Sn3Hg3As4 (P-43m)

This crystal was built from Pb3Hg3As4 (P-43m; itself a randomly generated crystal) by replacing Pb by Sn.

We optimised the atoms and lattice with plane-wave LDA in Quantum ESPRESSO, keeping the symmetry. For comparison we relaxed it with the machine-learned potential MACE-MPA-0 and PBE+D3(BJ) (VASP).

Computing times, on virtual CPUs of a shared server
Method | k-points | One run
LDA (Quantum ESPRESSO) | 5×5×5 | 2 min on 6 CPUs
PBE+D3(BJ) (VASP) | 5×5×5 | not given
r2SCAN (GPAW) | 5×5×5 | not given
HSE06+D3(BJ) (VASP) | 3×3×3 | not given
MACE-MPA-0 | n/a | under 1 s on 1 CPU
One run is the wall time to compute the 10-atom cell from scratch, at fixed geometry with those k-points, plus any analysis of its bands, orbitals and charges, which differs between methods.

The density of states is a broadened average over interpolated bands, and can be 20% or more from the value at the Fermi level itself.

Formation energy (eV/atom): LDA gives 0.193, MACE-MPA-0 gives 0.202, PBE+D3(BJ) gives 0.217
Volume per atom (Å³): LDA gives 27.34, MACE-MPA-0 gives 30.06, PBE+D3(BJ) gives 28.72
Density of states within 0.4 eV of E_F (states/eV per atom): LDA gives 0.30, PBE+D3(BJ) gives 0.33

It has no band gap in LDA. With 7×7×7 k-points in place of 5×5×5, LDA gives a density of states within 0.4 eV of E_F of 0.34 states/eV per atom.

At 0 K, MACE-MPA-0 finds it unstable, with imaginary vibration at the zone centre (down to 31i cm⁻¹). In LDA it is unstable against its elements.

data_Sn3Hg3As4
_symmetry_space_group_name_H-M 'P-43m'
_symmetry_Int_Tables_number 215
_cell_length_a 6.491
_cell_length_b 6.491
_cell_length_c 6.491
_cell_angle_alpha 90
_cell_angle_beta 90
_cell_angle_gamma 90
loop_
_atom_site_label
_atom_site_fract_x
_atom_site_fract_y
_atom_site_fract_z
As1 0.2433 0.2433 0.2433
Hg1 0 0 0.5
Sn1 0 0.5 0.5